Relaxed structures from a DFT study of interstitial Mg at the Frank partial of interstitial type in Si (Fd-3m)

They can include metastable forms and reference structures, such as a clean host or a free molecule. Learned potentials proposed many of the starting structures, and made any amorphous part.

The defect in the dipole's cell (MgSi624), relaxed in r2SCAN:
625
Lattice="20.0514 -20.3168 -0.0005 20.2121 20.3168 -0.0013 0 0 15.3992" pbc="T T T"
Si 25.353 -12.395 0.021
Si 18.638 -9.755 0.019
Si 14.114 -9.135 0.003
Si 20.888 -9.015 0.04
Si 14.137 -6.749 0.042
Si 25.559 6.781 0.044
Si 18.807 9.021 0.039
Si 25.599 9.174 0.003
Si 21.058 9.767 0.017
Si 14.344 12.397 0.021
Si 25.369 -10.052 0.06
Si 27.655 -9.526 0.105
Si 27.652 -7.144 0.123
Si 20.911 -6.666 0.081
Si 29.919 -6.57 0.133
Si 23.189 -5.985 0.103
Si 16.368 -5.886 0.068
Si 23.223 -3.613 0.143
Si 16.381 -3.509 0.12
Si 11.805 -2.8 0.121
Si 18.655 -2.736 0.132
Si 21.024 2.743 0.133
Si 23.296 3.526 0.125
Si 16.45 3.608 0.142
Si 23.329 5.905 0.068
Si 16.497 5.983 0.102
Si 9.776 6.562 0.133
Si 18.777 6.67 0.08
Si 12.041 7.144 0.121
Si 12.041 9.525 0.104
Si 14.326 10.055 0.06
Si 29.94 -4.174 0.187
Si 25.508 -2.915 0.174
Si 18.702 -0.366 0.196
Si 20.972 0.373 0.198
Si 14.165 2.9 0.17
Si 27.81 2.922 0.197
Si 9.755 4.166 0.178
Si 25.471 -0.503 0.288
Si 14.177 0.481 0.283
Si 11.919 -0.288 0.427
Si 27.716 0.258 0.462
Si 8.304 -1.337 1.471
Si 31.389 1.351 1.457
Si 6.016 -1.136 1.596
Si 33.676 1.147 1.6
Si 35.852 -1.948 1.736
Si 33.741 -1.114 1.659
Si 5.955 1.125 1.654
Si 3.845 1.955 1.738
Si 37.825 1.985 1.738
Si 22.095 18.346 1.73
Si 19.949 19.158 1.748
Si 19.757 -19.147 1.752
Si 17.553 -15.989 1.837
Si 6.401 -4.771 1.838
Si 8.515 -3.633 1.839
Si 31.165 3.649 1.83
Si 33.281 4.795 1.835
Si 22.143 16.003 1.833
Si 24.113 -16.061 1.869
Si 19.749 -15.2 1.853
Si 26.439 -13.252 1.946
Si 13.061 -13.191 1.864
Si 19.745 -12.869 1.898
Si 15.247 -12.22 1.887
Si 21.982 -12.145 1.92
Si 15.261 -9.861 1.924
Si 10.81 -9.554 1.887
Si 17.491 -9.014 1.947
Si 10.87 -7.183 1.885
Si 33.337 -4.737 1.9
Si 35.632 -4.248 1.867
Si 6.359 4.739 1.898
Si 28.838 7.219 1.88
Si 22.208 9.028 1.946
Si 28.904 9.592 1.884
Si 24.438 9.882 1.923
Si 17.716 12.153 1.919
Si 24.45 12.241 1.885
Si 19.952 12.88 1.896
Si 26.634 13.219 1.864
Si 13.256 13.254 1.946
Si 19.948 15.212 1.852
Si 28.74 -10.442 2.033
Si 22.003 -9.811 1.962
Si 24.28 -9.188 1.987
Si 31.004 -7.497 2.045
Si 24.301 -6.825 2.024
Si 17.511 -6.652 1.989
Si 12.981 -6.011 1.97
Si 19.773 -5.885 2.009
Si 12.973 -3.581 2.036
Si 19.918 5.893 2.009
Si 26.724 6.059 1.972
Si 13.109 6.21 2.05
Si 22.181 6.665 1.989
Si 15.39 6.829 2.023
Si 8.692 7.496 2.043
Si 15.416 9.191 1.987
Si 17.692 9.817 1.962
Si 10.956 10.441 2.033
Si 26.583 -6.21 2.051
Si 26.615 -3.804 2.088
Si 19.803 -3.523 2.052
Si 28.894 -3.163 2.141
Si 22.088 -2.798 2.072
Si 15.229 -2.725 2.052
Si 22.106 -0.423 2.129
Si 17.567 0.426 2.129
Si 24.43 2.724 2.06
Si 17.592 2.802 2.071
Si 10.791 3.159 2.138
Si 19.877 3.53 2.053
Si 26.661 3.632 2.12
Si 13.069 3.804 2.086
Si 15.304 -0.333 2.181
Si 24.366 0.333 2.19
Si 28.808 -0.725 2.443
Si 10.879 0.723 2.426
Si 8.829 -0.067 3.333
Si 30.863 0.081 3.323
Si 5.043 -1.931 3.543
Si 34.649 1.948 3.547
Si 32.532 -1.588 3.572
Si 2.888 -1.161 3.645
Si 36.804 1.174 3.642
Si 7.155 1.597 3.573
Si 20.765 -18.342 3.681
Si 36.847 -1.141 3.66
Si 2.85 1.153 3.663
Si 18.933 18.353 3.676
Si 20.825 -15.999 3.774
Si 23.043 -15.263 3.796
Si 16.45 -15.221 3.764
Si 16.415 -12.898 3.807
Si 23.073 -12.949 3.842
Si 18.631 -12.097 3.826
Si 11.951 -10.219 3.814
Si 9.719 -6.535 3.8
Si 5.196 -4.22 3.754
Si 9.739 -4.147 3.788
Si 32.247 -3.875 3.817
Si 7.443 3.882 3.819
Si 29.948 4.172 3.786
Si 34.489 4.239 3.751
Si 29.983 6.561 3.796
Si 32.106 7.734 3.794
Si 27.756 10.245 3.812
Si 21.065 12.109 3.825
Si 27.805 12.609 3.793
Si 23.28 12.915 3.806
Si 16.623 12.957 3.84
Si 23.24 15.237 3.764
Si 16.652 15.271 3.795
Si 18.869 16.01 3.772
Si 25.353 -12.394 3.871
Si 25.369 -10.052 3.91
Si 18.638 -9.756 3.868
Si 14.107 -9.15 3.853
Si 20.889 -9.012 3.89
Si 14.132 -6.759 3.892
Si 20.914 -6.662 3.93
Si 16.364 -5.892 3.918
Si 23.331 5.906 3.918
Si 18.777 6.67 3.931
Si 25.563 6.786 3.896
Si 18.807 9.02 3.89
Si 25.596 9.177 3.852
Si 21.058 9.767 3.868
Si 14.326 10.055 3.91
Si 14.343 12.398 3.871
Si 27.655 -9.524 3.954
Si 27.652 -7.143 3.972
Si 29.917 -6.562 3.983
Si 23.194 -5.978 3.952
Si 29.936 -4.165 4.03
Si 23.234 -3.603 3.993
Si 16.379 -3.513 3.97
Si 25.519 -2.897 4.022
Si 11.804 -2.803 3.971
Si 18.655 -2.738 3.981
Si 18.703 -0.367 4.046
Si 20.975 0.374 4.047
Si 21.025 2.746 3.983
Si 27.894 2.812 3.991
Si 14.164 2.899 4.02
Si 23.297 3.526 3.979
Si 16.449 3.608 3.993
Si 9.756 4.166 4.028
Si 16.497 5.983 3.952
Si 9.776 6.562 3.983
Si 12.041 7.144 3.971
Si 12.041 9.525 3.954
Si 25.505 -0.478 4.137
Si 14.175 0.48 4.133
Si 11.917 -0.289 4.277
Si 27.76 0.298 4.282
Si 8.305 -1.337 5.321
Si 31.386 1.356 5.315
Si 6.018 -1.136 5.445
Si 33.673 1.15 5.447
Si 33.738 -1.112 5.5
Si 5.957 1.125 5.504
Si 19.746 -19.146 5.597
Si 35.847 -1.946 5.584
Si 3.848 1.956 5.588
Si 37.811 1.984 5.578
Si 22.093 18.346 5.579
Si 19.946 19.158 5.596
Si 24.114 -16.061 5.718
Si 17.547 -15.99 5.684
Si 19.745 -15.202 5.702
Si 13.062 -13.195 5.716
Si 19.743 -12.87 5.747
Si 15.247 -12.222 5.737
Si 10.808 -9.564 5.74
Si 10.865 -7.188 5.737
Si 6.4 -4.772 5.688
Si 33.335 -4.733 5.745
Si 35.631 -4.246 5.716
Si 8.515 -3.633 5.69
Si 31.173 3.652 5.688
Si 6.359 4.739 5.748
Si 33.287 4.793 5.687
Si 28.834 7.212 5.733
Si 28.897 9.588 5.738
Si 24.449 12.243 5.735
Si 19.951 12.881 5.746
Si 26.634 13.217 5.714
Si 19.947 15.213 5.701
Si 22.142 16.004 5.682
Si 26.44 -13.252 5.795
Si 21.98 -12.146 5.769
Si 15.26 -9.863 5.775
Si 22.003 -9.811 5.812
Si 24.28 -9.187 5.836
Si 17.491 -9.014 5.797
Si 17.512 -6.652 5.839
Si 12.979 -6.018 5.821
Si 26.721 6.039 5.821
Si 22.182 6.665 5.839
Si 22.208 9.028 5.796
Si 15.416 9.191 5.836
Si 17.692 9.818 5.811
Si 24.438 9.884 5.774
Si 17.716 12.153 5.768
Si 13.255 13.258 5.794
Si 28.74 -10.442 5.882
Si 31.003 -7.496 5.891
Si 24.302 -6.824 5.873
Si 26.583 -6.208 5.899
Si 19.774 -5.884 5.859
Si 26.618 -3.802 5.935
Si 12.971 -3.585 5.886
Si 19.805 -3.521 5.901
Si 22.092 -2.794 5.92
Si 15.227 -2.728 5.902
Si 24.458 2.737 5.904
Si 17.59 2.8 5.92
Si 19.876 3.53 5.902
Si 26.711 3.605 5.891
Si 13.069 3.804 5.935
Si 19.919 5.893 5.858
Si 13.109 6.21 5.899
Si 15.389 6.829 5.873
Si 8.692 7.496 5.893
Si 10.956 10.442 5.882
Si 28.896 -3.154 5.986
Si 22.114 -0.418 5.978
Si 15.302 -0.335 6.03
Si 24.378 0.343 6.033
Si 17.566 0.425 5.978
Si 10.791 3.159 5.988
Si 28.808 -0.715 6.278
Si 10.879 0.723 6.277
Si 8.829 -0.067 7.183
Si 30.862 0.077 7.174
Si 5.042 -1.93 7.392
Si 32.536 -1.587 7.419
Si 7.156 1.597 7.424
Si 34.652 1.948 7.393
Si 20.762 -18.342 7.524
Si 2.887 -1.161 7.493
Si 36.848 -1.141 7.506
Si 2.848 1.153 7.51
Si 36.806 1.174 7.492
Si 18.934 18.354 7.524
Si 20.824 -15.999 7.622
Si 23.042 -15.263 7.645
Si 16.451 -15.221 7.615
Si 5.195 -4.22 7.603
Si 9.738 -4.147 7.638
Si 29.947 4.174 7.636
Si 34.491 4.239 7.603
Si 32.107 7.735 7.645
Si 27.804 12.609 7.645
Si 23.239 15.238 7.613
Si 16.653 15.271 7.643
Si 18.869 16.01 7.621
Si 16.415 -12.898 7.658
Si 23.073 -12.95 7.69
Si 25.353 -12.395 7.72
Si 18.631 -12.097 7.675
Si 11.951 -10.219 7.669
Si 18.638 -9.756 7.718
Si 14.107 -9.15 7.704
Si 20.889 -9.012 7.739
Si 14.132 -6.759 7.744
Si 9.719 -6.535 7.653
Si 32.25 -3.874 7.666
Si 7.443 3.882 7.669
Si 29.983 6.563 7.651
Si 25.563 6.785 7.739
Si 18.807 9.02 7.739
Si 25.595 9.176 7.703
Si 21.058 9.767 7.718
Si 27.755 10.244 7.667
Si 21.065 12.109 7.674
Si 14.343 12.399 7.718
Si 23.28 12.916 7.656
Si 16.623 12.957 7.69
Si 25.369 -10.052 7.759
Si 27.655 -9.524 7.803
Si 27.652 -7.143 7.819
Si 20.914 -6.662 7.78
Si 29.917 -6.562 7.83
Si 23.194 -5.978 7.801
Si 16.364 -5.892 7.768
Si 23.233 -3.604 7.841
Si 16.379 -3.513 7.82
Si 11.803 -2.803 7.821
Si 18.654 -2.738 7.83
Si 21.026 2.745 7.83
Si 27.893 2.813 7.812
Si 23.3 3.525 7.816
Si 16.449 3.607 7.842
Si 23.331 5.906 7.769
Si 16.497 5.982 7.801
Si 9.776 6.562 7.833
Si 18.777 6.67 7.78
Si 12.041 7.143 7.821
Si 12.041 9.524 7.803
Si 14.326 10.056 7.759
Si 29.937 -4.165 7.871
Si 25.519 -2.897 7.868
Si 18.702 -0.367 7.894
Si 20.974 0.374 7.892
Si 14.163 2.899 7.87
Si 9.756 4.166 7.878
Si 25.507 -0.479 7.984
Si 14.175 0.48 7.983
Si 11.917 -0.29 8.127
Si 27.762 0.298 8.124
Si 8.304 -1.337 9.171
Si 31.388 1.355 9.16
Si 6.016 -1.136 9.295
Si 33.744 -1.114 9.344
Si 33.674 1.148 9.292
Si 19.754 -19.147 9.445
Si 35.852 -1.947 9.432
Si 5.954 1.125 9.353
Si 3.845 1.955 9.436
Si 37.821 1.985 9.422
Si 22.095 18.346 9.428
Si 19.948 19.158 9.444
Si 17.552 -15.989 9.532
Si 6.4 -4.771 9.538
Si 8.515 -3.632 9.54
Si 31.169 3.65 9.539
Si 33.283 4.794 9.538
Si 22.143 16.004 9.533
Si 24.113 -16.062 9.567
Si 19.749 -15.201 9.551
Si 26.439 -13.252 9.644
Si 13.061 -13.193 9.568
Si 19.745 -12.869 9.596
Si 15.247 -12.221 9.586
Si 21.982 -12.145 9.618
Si 15.26 -9.862 9.626
Si 10.81 -9.556 9.594
Si 17.491 -9.015 9.646
Si 10.87 -7.183 9.588
Si 33.338 -4.735 9.591
Si 35.633 -4.247 9.565
Si 6.359 4.739 9.597
Si 28.837 7.219 9.587
Si 22.208 9.028 9.646
Si 28.904 9.592 9.593
Si 24.438 9.883 9.625
Si 17.716 12.153 9.617
Si 24.449 12.242 9.586
Si 19.952 12.88 9.596
Si 26.633 13.22 9.566
Si 13.256 13.256 9.643
Si 19.948 15.212 9.55
Si 28.739 -10.442 9.731
Si 22.003 -9.81 9.661
Si 24.28 -9.187 9.685
Si 31.004 -7.498 9.737
Si 24.301 -6.825 9.722
Si 17.511 -6.653 9.689
Si 26.583 -6.21 9.747
Si 12.98 -6.012 9.672
Si 19.772 -5.886 9.708
Si 12.973 -3.581 9.736
Si 24.437 2.727 9.75
Si 26.673 3.627 9.677
Si 19.918 5.893 9.708
Si 26.724 6.058 9.669
Si 13.109 6.21 9.749
Si 22.181 6.666 9.689
Si 15.39 6.828 9.722
Si 8.692 7.496 9.742
Si 15.416 9.191 9.685
Si 17.692 9.818 9.661
Si 10.956 10.44 9.731
Si 26.615 -3.803 9.781
Si 19.802 -3.523 9.751
Si 28.898 -3.165 9.831
Si 22.087 -2.799 9.768
Si 15.229 -2.726 9.752
Si 22.103 -0.424 9.825
Si 17.567 0.426 9.827
Si 17.592 2.801 9.77
Si 10.791 3.159 9.838
Si 19.878 3.53 9.751
Si 13.069 3.804 9.785
Si 15.304 -0.333 9.88
Si 24.363 0.334 9.872
Si 28.818 -0.723 10.118
Si 10.879 0.723 10.126
Si 8.828 -0.066 11.033
Si 30.879 0.063 11.012
Si 5.042 -1.93 11.242
Si 34.671 1.956 11.225
Si 32.55 -1.598 11.264
Si 2.887 -1.161 11.344
Si 36.822 1.174 11.337
Si 7.154 1.597 11.273
Si 20.762 -18.342 11.376
Si 36.852 -1.142 11.354
Si 2.848 1.153 11.361
Si 34.5 4.243 11.446
Si 18.938 18.353 11.374
Si 20.825 -15.999 11.472
Si 23.043 -15.263 11.495
Si 16.459 -15.218 11.464
Si 16.418 -12.895 11.506
Si 23.072 -12.95 11.54
Si 18.634 -12.096 11.524
Si 11.959 -10.205 11.52
Si 9.72 -6.53 11.502
Si 5.196 -4.22 11.454
Si 9.741 -4.144 11.488
Si 32.256 -3.883 11.517
Si 7.442 3.882 11.519
Si 29.939 4.204 11.479
Si 29.994 6.586 11.507
Si 32.111 7.754 11.495
Si 27.755 10.251 11.515
Si 21.065 12.109 11.525
Si 27.808 12.614 11.494
Si 23.28 12.915 11.507
Si 16.624 12.955 11.539
Si 23.24 15.237 11.464
Si 16.654 15.269 11.491
Si 18.871 16.01 11.471
Si 25.353 -12.395 11.57
Si 25.369 -10.053 11.608
Si 18.638 -9.756 11.567
Si 14.111 -9.14 11.554
Si 20.888 -9.015 11.589
Si 14.136 -6.752 11.594
Si 20.91 -6.666 11.63
Si 16.367 -5.887 11.618
Si 27.817 2.873 11.616
Si 23.33 5.905 11.618
Si 18.777 6.67 11.63
Si 25.56 6.784 11.589
Si 18.807 9.021 11.589
Si 25.6 9.177 11.551
Si 21.058 9.767 11.568
Si 14.326 10.054 11.608
Si 14.344 12.396 11.567
Si 27.655 -9.526 11.653
Si 27.651 -7.145 11.668
Si 29.919 -6.572 11.679
Si 23.188 -5.987 11.65
Si 29.944 -4.177 11.711
Si 23.22 -3.615 11.691
Si 16.38 -3.51 11.67
Si 25.505 -2.92 11.717
Si 11.805 -2.799 11.671
Si 18.655 -2.737 11.68
Si 18.702 -0.366 11.745
Si 20.973 0.373 11.744
Si 21.025 2.744 11.68
Si 14.165 2.9 11.72
Si 23.298 3.526 11.668
Si 16.45 3.608 11.692
Si 9.755 4.166 11.728
Si 16.497 5.983 11.651
Si 9.776 6.562 11.682
Si 12.041 7.143 11.67
Si 12.041 9.524 11.653
Si 25.447 -0.509 11.836
Si 14.176 0.481 11.833
Si 27.694 0.233 11.934
Si 11.918 -0.287 11.976
Si 8.304 -1.337 13.02
Si 31.529 1.331 12.981
Si 6.017 -1.136 13.145
Si 33.754 -1.13 13.193
Si 5.955 1.125 13.203
Si 33.796 1.135 13.163
Si 19.751 -19.147 13.296
Si 35.867 -1.955 13.283
Si 3.845 1.955 13.286
Si 37.818 1.986 13.278
Si 22.094 18.346 13.279
Si 19.947 19.158 13.296
Si 24.113 -16.061 13.417
Si 17.553 -15.989 13.384
Si 19.749 -15.201 13.402
Si 13.072 -13.167 13.415
Si 19.744 -12.87 13.446
Si 15.258 -12.21 13.436
Si 10.807 -9.547 13.44
Si 10.872 -7.179 13.436
Si 6.402 -4.771 13.388
Si 33.342 -4.743 13.442
Si 35.637 -4.254 13.416
Si 8.516 -3.632 13.39
Si 31.217 3.689 13.369
Si 6.359 4.739 13.447
Si 33.327 4.824 13.389
Si 28.826 7.235 13.43
Si 28.904 9.601 13.438
Si 24.451 12.24 13.435
Si 19.952 12.88 13.445
Si 26.635 13.219 13.414
Si 19.947 15.212 13.401
Si 22.142 16.004 13.382
Si 26.439 -13.252 13.495
Si 21.981 -12.147 13.469
Si 15.266 -9.853 13.475
Si 22.002 -9.812 13.511
Si 24.279 -9.191 13.536
Si 17.495 -9.01 13.496
Si 17.513 -6.649 13.539
Si 12.981 -6.007 13.521
Si 26.715 6.058 13.518
Si 22.181 6.665 13.538
Si 22.209 9.028 13.496
Si 15.415 9.191 13.536
Si 17.692 9.818 13.511
Si 24.44 9.881 13.474
Si 17.716 12.153 13.468
Si 13.258 13.25 13.492
Si 28.739 -10.442 13.582
Si 31.005 -7.498 13.59
Si 24.297 -6.829 13.573
Si 26.58 -6.22 13.598
Si 19.774 -5.884 13.558
Si 26.601 -3.815 13.636
Si 12.974 -3.578 13.586
Si 19.802 -3.522 13.601
Si 22.086 -2.799 13.62
Si 15.23 -2.724 13.602
Si 24.435 2.731 13.603
Si 17.593 2.802 13.62
Si 19.879 3.529 13.601
Si 26.654 3.644 13.585
Si 13.069 3.804 13.635
Si 19.919 5.893 13.558
Si 13.109 6.21 13.599
Si 15.39 6.829 13.573
Si 8.692 7.496 13.592
Si 10.956 10.44 13.582
Si 28.892 -3.219 13.68
Si 22.1 -0.424 13.678
Si 15.305 -0.332 13.73
Si 24.359 0.336 13.739
Si 17.568 0.427 13.677
Mg 29.116 1.892 13.676
Si 10.791 3.159 13.688
Si 28.787 -0.797 14.025
Si 10.879 0.723 13.977
Si 8.828 -0.066 14.883
Si 30.899 0.049 14.859
Si 5.042 -1.93 15.092
Si 32.57 -1.616 15.118
Si 7.154 1.597 15.123
Si 34.686 1.959 15.126
Si 20.762 -18.342 15.227
Si 2.887 -1.161 15.194
Si 36.852 -1.143 15.211
Si 2.847 1.153 15.211
Si 36.832 1.172 15.201
Si 18.938 18.352 15.227
Si 20.825 -16 15.323
Si 23.043 -15.263 15.346
Si 16.462 -15.216 15.315
Si 5.196 -4.22 15.303
Si 9.742 -4.144 15.338
Si 29.94 4.235 15.344
Si 34.502 4.247 15.311
Si 30.003 6.609 15.334
Si 32.118 7.766 15.342
Si 27.808 12.612 15.343
Si 23.24 15.237 15.313
Si 16.655 15.268 15.346
Si 18.871 16.009 15.322
Si 16.418 -12.894 15.358
Si 23.072 -12.95 15.391
Si 18.634 -12.096 15.376
Si 11.964 -10.197 15.362
Si 9.72 -6.531 15.35
Si 32.254 -3.895 15.365
Si 7.442 3.882 15.369
Si 27.754 10.249 15.363
Si 21.065 12.108 15.374
Si 23.28 12.914 15.355
Si 16.624 12.955 15.39
